Relaxed structures: Fm-3m Ir(100) on I-42d MgGeAs2(001)

5 cells of Ir(100) on 1 of MgGeAs2(001), with [031] along [100]; the film is strained by −1.9% and −1.9% in the plane and +1.5% along its normal. The learned potential PET-MAD placed the film on the substrate, for up to three pairs of terminations. DFT then relaxed up to 6 Å on each side of the interface, with the rest of the substrate held and the rest of the film rigid, and the same atoms of each slab alone.

The interface (As16Ge8Ir35Mg8), relaxed in r2SCAN+rVV10:
67
Lattice="5.9442 0 0 0 5.9442 0 0 0 48" pbc="T T F"
As 3.683 4.065 6.68
Mg 5.734 3.307 8.023
Ge 3.319 5.505 8.389
As 4.549 1.358 9.463
As 1.437 4.604 9.572
Mg 2.975 2.927 10.901
Ge 0.002 0.025 10.974
As 1.339 1.486 12.329
As 4.605 4.458 12.329
Mg 2.972 0 13.713
Ge 0 2.972 13.713
As 4.458 1.633 15.097
As 1.486 4.311 15.097
Mg 0 0 16.481
Ge 2.972 2.972 16.481
As 1.633 1.486 17.865
As 4.311 4.458 17.865
Ge 2.972 0 19.248
Mg 0 2.972 19.248
As 4.458 1.339 20.632
As 1.486 4.605 20.632
Ge 0 0 22.016
Mg 2.972 2.972 22.016
As 1.349 1.484 23.353
As 4.608 4.466 23.431
Mg 2.934 0.034 24.78
Ge 0.026 2.929 24.755
As 4.453 1.646 26.199
As 1.493 4.311 26.154
Ge 3.207 3.245 27.622
Mg 5.487 5.173 27.668
As 0.817 1.607 28.14
Ir 3.795 4.526 29.69
Ir 4.969 0.942 29.822
Ir 2.632 2.129 29.762
Ir 0.228 3.335 29.807
Ir 1.414 5.689 29.786
Ir 3.199 0.341 31.68
Ir 0.825 1.534 31.698
Ir 4.394 2.739 31.697
Ir 2.019 3.913 31.678
Ir 5.574 5.112 31.682
Ir 4.977 0.951 33.642
Ir 2.607 2.132 33.639
Ir 0.235 3.326 33.633
Ir 3.796 4.515 33.63
Ir 1.416 5.696 33.637
Ir 3.201 0.352 35.586
Ir 0.823 1.541 35.586
Ir 4.389 2.729 35.586
Ir 2.012 3.918 35.586
Ir 5.578 5.107 35.586
Ir 4.985 0.947 37.542
Ir 2.607 2.136 37.542
Ir 0.23 3.325 37.542
Ir 3.796 4.514 37.542
Ir 1.418 5.702 37.542
Ir 3.204 0.354 39.491
Ir 0.827 1.543 39.491
Ir 4.393 2.732 39.491
Ir 2.016 3.92 39.491
Ir 5.582 5.109 39.491
Ir 4.991 0.949 41.357
Ir 2.614 2.138 41.357
Ir 0.236 3.327 41.357
Ir 3.802 4.516 41.357
Ir 1.425 5.704 41.357

The strained slab of Fm-3m Ir(100) alone (Ir35), relaxed in r2SCAN+rVV10:
35
Lattice="5.9442 0 0 0 5.9442 0 0 0 25.6" pbc="T T F"
Ir 5.002 0.936 7.031
Ir 2.624 2.125 7.031
Ir 0.246 3.314 7.031
Ir 3.813 4.502 7.031
Ir 1.435 5.691 7.031
Ir 3.216 0.343 8.896
Ir 0.839 1.531 8.896
Ir 4.405 2.72 8.896
Ir 2.027 3.909 8.896
Ir 5.594 5.098 8.896
Ir 4.998 0.938 10.846
Ir 2.621 2.127 10.846
Ir 0.243 3.316 10.846
Ir 3.81 4.505 10.846
Ir 1.432 5.693 10.846
Ir 3.215 0.345 12.798
Ir 0.837 1.534 12.798
Ir 4.404 2.723 12.798
Ir 2.026 3.912 12.798
Ir 5.593 5.101 12.798
Ir 4.999 0.941 14.755
Ir 2.622 2.13 14.755
Ir 0.244 3.318 14.755
Ir 3.811 4.507 14.755
Ir 1.433 5.696 14.755
Ir 3.219 0.347 16.703
Ir 0.841 1.536 16.703
Ir 4.408 2.725 16.703
Ir 2.03 3.914 16.703
Ir 5.597 5.103 16.703
Ir 5.006 0.943 18.569
Ir 2.628 2.131 18.569
Ir 0.25 3.32 18.569
Ir 3.817 4.509 18.569
Ir 1.439 5.698 18.569
